Computed properties of HfPtAg (I4mm)

This crystal was derived from TiNiAg (I4mm; itself a constructed crystal) by replacing Ni by Pt, then replacing Ti by Hf.

How was it computed?
We optimised the atoms and lattice with plane-wave PBEsol in our DFT code, keeping the symmetry. For comparison we relaxed it with the hybrid HSE06 (our DFT code), the machine-learned potential MACE-MPA-0 and r2SCAN (our DFT code).

Computing times, on virtual CPUs of a shared AMD EPYC server
Method | k-points | One run
PBEsol (our DFT code) | 11×11×11 | 25 s on 1 CPU
r2SCAN (our DFT code) | 11×11×11 | 24 s on 1 CPU
OFR2 (VASP) | 11×11×11 | not given
HSE06 (our DFT code) | 9×9×9 | 34 s on 4 CPUs
HISS (our DFT code) | 9×9×9 | 38 s on 4 CPUs
RPA@PBEsol (VASP) | n/a | not given
MACE-MPA-0 | n/a | under 1 s on 1 CPU
One run is the wall time to compute the 3-atom cell from scratch, at fixed geometry with those k-points, plus any analysis of its bands, orbitals and charges, which differs between methods. The RPA's time for a cell covers about twenty starts of its program, on the primitive cell and several k-meshes, which count as one run.

The Fermi velocity is from interpolated bands, which at times puts it 10 to 20% too low. HSE06 tends to make a metal's bands too wide and its moments too large, so a GGA is often nearer to measurement. The density of states is a broadened average over interpolated bands, and can be 20% or more from the value at the Fermi level itself.

Where are the atoms?
{"space_group": "I4mm (No. 107)", "abc_angstrom": [3.467, 3.467, 8.658], "angles": [90, 90, 90], "sites": [["Hf", "2a", 0, 0, 0.9908], ["Pt", "2a", 0, 0, 0.64], ["Ag", "2a", 0, 0, 0.3136]]}

What does the calculation predict?
Property | PBEsol | HSE06 | MACE-MPA-0 | r2SCAN
Formation energy (eV/atom) | −0.683 | −0.759 | −0.668 | −0.709
Volume per atom (Å³) | 17.34 | 17.80 | 18.07 | 17.71
Bulk modulus (GPa) | 172 | 158 | 157 | 163
Density of states at E_F (states/eV per atom) | 0.34 | 0.26 | n/a | 0.32
Shear modulus (GPa) | 66 | 68 | 55 | 65
Highest phonon at Γ (cm⁻¹) | 188 | 185 | 177 | 185
Mean Fermi velocity (10⁵ m/s) | 5.7 | 7.2 | n/a | 6.1

It has no band gap in PBEsol. It has none in HSE06 or HISS either.

What is known of its stability?
At 0 K, PBEsol finds no imaginary vibration at the zone centre. The RPA's numerical error is about 5 meV per atom in a crystal with a clear gap and 15 in one without (40 in a magnetic metal), or at times three times that, so it doesn't resolve smaller differences. In RPA@PBEsol (VASP), at the PBEsol geometry and so with some strain energy, this crystal's formation energy from the elements is −0.689 eV/atom.